Relaxed structures from a DFT study of cyclo[CH2CH2CH2CH2CH2CH] adsorbed on Rh(211)

They can include metastable forms and reference structures, such as a clean host or a free molecule. Learned potentials proposed many of the starting structures, and made any amorphous part.

A slab (C6H11Rh72), relaxed in rev-vdW-DF2 with the first 36 atoms held:
89
Lattice="10.4379 0 0 -2.0876 10.227 0 0 0 25" pbc="T T F"
Rh 9.394 0.852 6
Rh 7.307 2.557 6
Rh 5.219 4.261 6
Rh 3.131 5.966 6
Rh 1.044 7.67 6
Rh -1.044 9.375 6
Rh 3.479 0 6.778
Rh 1.392 1.704 6.778
Rh -0.696 3.409 6.778
Rh 7.654 5.114 6.778
Rh 5.567 6.818 6.778
Rh 3.479 8.523 6.778
Rh 5.915 0.852 7.556
Rh 3.827 2.557 7.556
Rh 1.74 4.261 7.556
Rh -0.348 5.966 7.556
Rh 8.002 7.67 7.556
Rh 5.915 9.375 7.556
Rh 0 0 8.334
Rh 8.35 1.704 8.334
Rh 6.263 3.409 8.334
Rh 4.175 5.114 8.334
Rh 2.088 6.818 8.334
Rh 0 8.523 8.334
Rh 2.436 0.852 9.112
Rh 0.348 2.557 9.112
Rh 8.698 4.261 9.112
Rh 6.611 5.966 9.112
Rh 4.523 7.67 9.112
Rh 2.436 9.375 9.112
Rh 6.959 0 9.89
Rh 4.871 1.704 9.89
Rh 2.783 3.409 9.89
Rh 0.696 5.114 9.89
Rh -1.392 6.818 9.89
Rh 6.959 8.523 9.89
Rh 9.381 0.837 10.658
Rh 7.294 2.543 10.657
Rh 5.207 4.246 10.656
Rh 3.123 5.952 10.653
Rh 1.032 7.66 10.652
Rh -1.06 9.362 10.656
Rh 1.369 1.683 11.398
Rh 9.724 3.387 11.396
Rh 7.633 5.091 11.395
Rh 5.552 6.794 11.396
Rh 3.461 8.498 11.397
Rh 1.371 10.209 11.395
Rh 5.912 0.852 12.177
Rh 3.814 2.563 12.185
Rh 1.745 4.267 12.175
Rh -0.343 5.963 12.179
Rh 8.016 7.653 12.212
Rh 5.92 9.368 12.183
Rh -0.001 0.001 13.043
Rh 8.346 1.701 13.043
Rh 6.255 3.406 13.046
Rh 4.172 5.116 13.041
Rh 2.087 6.812 13.026
Rh 0.006 8.534 13.022
Rh 2.425 0.847 13.697
Rh 0.336 2.556 13.697
Rh 8.667 4.233 13.684
Rh 6.591 5.954 13.695
Rh 4.513 7.664 13.696
Rh 2.426 9.37 13.694
Rh 4.832 1.661 14.416
Rh 2.743 3.375 14.424
Rh 0.614 5.102 14.444
Rh 9.019 6.795 14.443
Rh 6.912 8.48 14.42
Rh 4.83 10.185 14.416
H 1.271 7.869 15.935
H 2.933 6.022 16.098
C 0.107 6.055 16.237
H -0.931 6.591 16.249
H 1.703 3.75 16.663
C 1.143 7.079 16.696
H -0.757 4.146 16.863
C 2.489 6.426 17.03
C -0.045 4.9 17.238
H 3.189 7.192 17.401
C 1.308 4.26 17.577
H 0.751 7.581 17.606
C 2.328 5.297 18.048
H 3.3 4.814 18.24
H -0.485 5.308 18.173
H 1.169 3.468 18.33
H 1.988 5.72 19.012

A slab (C6H11Rh72), relaxed in rev-vdW-DF2 with the first 36 atoms held:
89
Lattice="10.4379 0 0 -2.0876 10.227 0 0 0 25" pbc="T T F"
Rh 9.394 0.852 6
Rh 7.307 2.557 6
Rh 5.219 4.261 6
Rh 3.131 5.966 6
Rh 1.044 7.67 6
Rh -1.044 9.375 6
Rh 3.479 0 6.778
Rh 1.392 1.704 6.778
Rh -0.696 3.409 6.778
Rh 7.654 5.114 6.778
Rh 5.567 6.818 6.778
Rh 3.479 8.523 6.778
Rh 5.915 0.852 7.556
Rh 3.827 2.557 7.556
Rh 1.74 4.261 7.556
Rh -0.348 5.966 7.556
Rh 8.002 7.67 7.556
Rh 5.915 9.375 7.556
Rh 0 0 8.334
Rh 8.35 1.704 8.334
Rh 6.263 3.409 8.334
Rh 4.175 5.114 8.334
Rh 2.088 6.818 8.334
Rh 0 8.523 8.334
Rh 2.436 0.852 9.112
Rh 0.348 2.557 9.112
Rh 8.698 4.261 9.112
Rh 6.611 5.966 9.112
Rh 4.523 7.67 9.112
Rh 2.436 9.375 9.112
Rh 6.959 0 9.89
Rh 4.871 1.704 9.89
Rh 2.783 3.409 9.89
Rh 0.696 5.114 9.89
Rh -1.392 6.818 9.89
Rh 6.959 8.523 9.89
Rh 9.382 0.842 10.651
Rh 7.29 2.544 10.656
Rh 5.206 4.246 10.658
Rh 3.119 5.952 10.657
Rh 1.032 7.654 10.656
Rh -1.052 9.361 10.653
Rh 1.373 1.68 11.397
Rh 9.722 3.391 11.395
Rh 7.632 5.092 11.398
Rh 5.549 6.796 11.396
Rh 3.458 8.5 11.395
Rh 1.377 10.203 11.396
Rh 5.929 0.835 12.212
Rh 3.832 2.551 12.183
Rh 1.737 4.261 12.177
Rh -0.362 5.972 12.186
Rh 8.009 7.676 12.175
Rh 5.92 9.372 12.179
Rh 8.357 1.716 13.022
Rh 6.262 3.409 13.043
Rh 4.171 5.11 13.044
Rh 2.081 6.815 13.046
Rh -0.002 8.525 13.04
Rh 8.35 10.221 13.025
Rh 2.425 0.846 13.695
Rh 0.339 2.552 13.693
Rh 8.688 4.255 13.697
Rh 6.599 5.965 13.697
Rh 4.493 7.643 13.685
Rh 2.416 9.363 13.696
Rh 4.825 1.662 14.42
Rh 2.743 3.367 14.416
Rh 0.658 5.069 14.416
Rh 9.007 6.784 14.425
Rh 6.879 8.511 14.442
Rh 4.844 10.202 14.444
H 9.602 1.092 15.904
H -1.198 9.53 16.026
C 6.417 9.469 16.241
H 5.365 9.969 16.263
H 8.101 7.218 16.625
C 9.52 0.3 16.67
H 5.635 7.534 16.893
C -1.631 9.921 16.969
C 6.33 8.312 17.246
H 1.14 0.483 17.322
H 9.135 0.792 17.588
C 7.713 7.718 17.55
C -1.725 8.787 17.991
H -0.733 8.335 18.153
H 5.904 8.706 18.193
H 7.621 6.922 18.306
H 8.388 9.199 18.965

A slab (C6H11Rh72), relaxed in rev-vdW-DF2 with the first 36 atoms held:
89
Lattice="10.4379 0 0 -2.0876 10.227 0 0 0 25" pbc="T T F"
Rh 9.394 0.852 6
Rh 7.307 2.557 6
Rh 5.219 4.261 6
Rh 3.131 5.966 6
Rh 1.044 7.67 6
Rh -1.044 9.375 6
Rh 3.479 0 6.778
Rh 1.392 1.704 6.778
Rh -0.696 3.409 6.778
Rh 7.654 5.114 6.778
Rh 5.567 6.818 6.778
Rh 3.479 8.523 6.778
Rh 5.915 0.852 7.556
Rh 3.827 2.557 7.556
Rh 1.74 4.261 7.556
Rh -0.348 5.966 7.556
Rh 8.002 7.67 7.556
Rh 5.915 9.375 7.556
Rh 0 0 8.334
Rh 8.35 1.704 8.334
Rh 6.263 3.409 8.334
Rh 4.175 5.114 8.334
Rh 2.088 6.818 8.334
Rh 0 8.523 8.334
Rh 2.436 0.852 9.112
Rh 0.348 2.557 9.112
Rh 8.698 4.261 9.112
Rh 6.611 5.966 9.112
Rh 4.523 7.67 9.112
Rh 2.436 9.375 9.112
Rh 6.959 0 9.89
Rh 4.871 1.704 9.89
Rh 2.783 3.409 9.89
Rh 0.696 5.114 9.89
Rh -1.392 6.818 9.89
Rh 6.959 8.523 9.89
Rh 9.382 0.837 10.656
Rh 7.298 2.543 10.654
Rh 5.207 4.251 10.652
Rh 3.115 5.953 10.656
Rh 1.031 7.655 10.658
Rh -1.057 9.361 10.657
Rh 1.37 1.682 11.396
Rh 9.727 3.385 11.396
Rh 7.636 5.089 11.398
Rh 5.546 6.8 11.395
Rh 3.456 8.501 11.398
Rh 1.373 10.205 11.396
Rh 5.92 0.857 12.175
Rh 3.832 2.554 12.179
Rh 1.753 4.244 12.212
Rh -0.343 5.959 12.183
Rh 8 7.669 12.177
Rh 5.901 9.38 12.185
Rh 8.346 1.706 13.041
Rh 6.261 3.403 13.028
Rh 4.181 5.125 13.023
Rh 2.086 6.819 13.043
Rh -0.005 8.518 13.043
Rh 8.342 10.224 13.046
Rh 2.403 0.823 13.684
Rh 0.326 2.545 13.695
Rh 8.687 4.255 13.696
Rh 6.601 5.961 13.694
Rh 4.512 7.665 13.697
Rh 2.423 9.374 13.697
Rh 4.786 1.691 14.447
Rh 2.754 3.385 14.443
Rh 0.649 5.071 14.42
Rh 9.005 6.776 14.416
Rh 6.919 8.479 14.416
Rh 4.829 10.193 14.423
H 5.444 4.425 15.965
H 7.065 2.543 16.149
C 4.241 2.631 16.238
H 3.212 3.19 16.242
H 5.783 0.294 16.688
C 5.288 3.635 16.72
H 3.329 0.739 16.84
C 6.614 2.954 17.075
C 4.047 1.477 17.232
H 7.324 3.704 17.46
C 5.381 0.809 17.594
H 4.89 4.141 17.625
C 6.412 1.825 18.088
H 3.598 1.89 18.16
H 5.212 0.019 18.344
H 7.37 1.323 18.297
H 6.062 2.254 19.046

A slab (C6H11Rh72), relaxed in rev-vdW-DF2 with the first 36 atoms held:
89
Lattice="10.4379 0 0 -2.0876 10.227 0 0 0 25" pbc="T T F"
Rh 9.394 0.852 6
Rh 7.307 2.557 6
Rh 5.219 4.261 6
Rh 3.131 5.966 6
Rh 1.044 7.67 6
Rh -1.044 9.375 6
Rh 3.479 0 6.778
Rh 1.392 1.704 6.778
Rh -0.696 3.409 6.778
Rh 7.654 5.114 6.778
Rh 5.567 6.818 6.778
Rh 3.479 8.523 6.778
Rh 5.915 0.852 7.556
Rh 3.827 2.557 7.556
Rh 1.74 4.261 7.556
Rh -0.348 5.966 7.556
Rh 8.002 7.67 7.556
Rh 5.915 9.375 7.556
Rh 0 0 8.334
Rh 8.35 1.704 8.334
Rh 6.263 3.409 8.334
Rh 4.175 5.114 8.334
Rh 2.088 6.818 8.334
Rh 0 8.523 8.334
Rh 2.436 0.852 9.112
Rh 0.348 2.557 9.112
Rh 8.698 4.261 9.112
Rh 6.611 5.966 9.112
Rh 4.523 7.67 9.112
Rh 2.436 9.375 9.112
Rh 6.959 0 9.89
Rh 4.871 1.704 9.89
Rh 2.783 3.409 9.89
Rh 0.696 5.114 9.89
Rh -1.392 6.818 9.89
Rh 6.959 8.523 9.89
Rh 9.383 0.836 10.653
Rh 7.297 2.541 10.656
Rh 5.206 4.247 10.654
Rh 3.116 5.951 10.652
Rh 1.032 7.655 10.657
Rh -1.054 9.361 10.656
Rh 1.374 1.68 11.394
Rh 9.727 3.383 11.396
Rh 7.641 5.092 11.392
Rh 5.548 6.798 11.391
Rh 3.456 8.503 11.397
Rh 1.375 10.203 11.399
Rh 5.904 0.862 12.198
Rh 3.841 2.544 12.193
Rh 1.756 4.241 12.205
Rh -0.344 5.96 12.181
Rh 8.004 7.669 12.174
Rh 5.903 9.38 12.181
Rh 8.346 1.706 13.035
Rh 6.261 3.41 13.016
Rh 4.186 5.122 13.018
Rh 2.087 6.81 13.037
Rh -0.003 8.52 13.046
Rh 8.346 10.225 13.043
Rh 2.401 0.833 13.681
Rh 0.328 2.543 13.695
Rh 8.689 4.253 13.695
Rh 6.606 5.963 13.687
Rh 4.516 7.656 13.694
Rh 2.429 9.343 13.692
Rh 2.742 3.42 14.446
Rh 0.653 5.068 14.414
Rh 9.009 6.774 14.416
Rh 6.926 8.478 14.41
Rh 4.861 10.169 14.418
Rh 4.821 1.688 14.508
H 7.18 3.538 15.838
H 4.692 0.648 16.026
H 5.179 4.805 16.052
C 4.262 2.852 16.183
H 3.183 3.234 16.309
H 7.101 1.324 16.418
C 5.227 3.907 16.693
C 4.394 1.492 16.821
C 6.682 3.426 16.821
H 3.428 1.089 17.16
C 6.816 1.963 17.292
H 7.212 4.105 17.509
H 4.859 4.226 17.69
C 5.514 1.406 17.862
H 7.636 1.853 18.017
H 5.643 0.362 18.186
H 5.203 1.986 18.75

A slab (C6H11Rh72), relaxed in rev-vdW-DF2 with the first 36 atoms held:
89
Lattice="10.4379 0 0 -2.0876 10.227 0 0 0 25" pbc="T T F"
Rh 9.394 0.852 6
Rh 7.307 2.557 6
Rh 5.219 4.261 6
Rh 3.131 5.966 6
Rh 1.044 7.67 6
Rh -1.044 9.375 6
Rh 3.479 0 6.778
Rh 1.392 1.704 6.778
Rh -0.696 3.409 6.778
Rh 7.654 5.114 6.778
Rh 5.567 6.818 6.778
Rh 3.479 8.523 6.778
Rh 5.915 0.852 7.556
Rh 3.827 2.557 7.556
Rh 1.74 4.261 7.556
Rh -0.348 5.966 7.556
Rh 8.002 7.67 7.556
Rh 5.915 9.375 7.556
Rh 0 0 8.334
Rh 8.35 1.704 8.334
Rh 6.263 3.409 8.334
Rh 4.175 5.114 8.334
Rh 2.088 6.818 8.334
Rh 0 8.523 8.334
Rh 2.436 0.852 9.112
Rh 0.348 2.557 9.112
Rh 8.698 4.261 9.112
Rh 6.611 5.966 9.112
Rh 4.523 7.67 9.112
Rh 2.436 9.375 9.112
Rh 6.959 0 9.89
Rh 4.871 1.704 9.89
Rh 2.783 3.409 9.89
Rh 0.696 5.114 9.89
Rh -1.392 6.818 9.89
Rh 6.959 8.523 9.89
Rh 9.383 0.836 10.656
Rh 7.298 2.542 10.656
Rh 5.206 4.25 10.656
Rh 3.117 5.952 10.657
Rh 1.033 7.657 10.658
Rh -1.055 9.361 10.658
Rh 1.372 1.68 11.398
Rh 9.727 3.387 11.394
Rh 7.634 5.088 11.397
Rh 5.548 6.798 11.394
Rh 3.459 8.498 11.398
Rh 1.374 10.206 11.395
Rh 5.923 0.854 12.173
Rh 3.827 2.565 12.173
Rh 1.748 4.248 12.195
Rh -0.348 5.963 12.178
Rh 8 7.669 12.178
Rh 5.9 9.38 12.195
Rh 10.436 -0.001 13.046
Rh 8.352 1.71 13.036
Rh 6.254 3.398 13.038
Rh 4.18 5.117 13.036
Rh 2.087 6.816 13.046
Rh -0.003 8.518 13.042
Rh 2.422 0.84 13.692
Rh 0.333 2.548 13.695
Rh 8.689 4.252 13.694
Rh 6.604 5.955 13.694
Rh 4.518 7.654 13.695
Rh 2.427 9.359 13.692
Rh 4.811 1.632 14.44
Rh 2.749 3.386 14.426
Rh 0.648 5.075 14.415
Rh 9.009 6.773 14.416
Rh 6.931 8.468 14.415
Rh 4.855 10.189 14.426
H 2.472 0.819 16.379
H 5.798 2.839 16.418
H 2.393 9.405 16.379
H 6.645 0.426 16.519
C 5.099 1.984 16.456
H 3.264 3.189 16.519
C 5.747 0.771 17.112
C 3.782 2.378 17.111
C 2.833 1.204 17.356
C 2.698 9.835 17.356
H 1.941 1.548 17.904
H 3.212 9.029 17.904
C 3.536 0.072 18.107
H 6.195 1.089 18.078
H 4.004 2.88 18.078
H 0.757 9.454 18.25
H 3.822 0.422 19.117
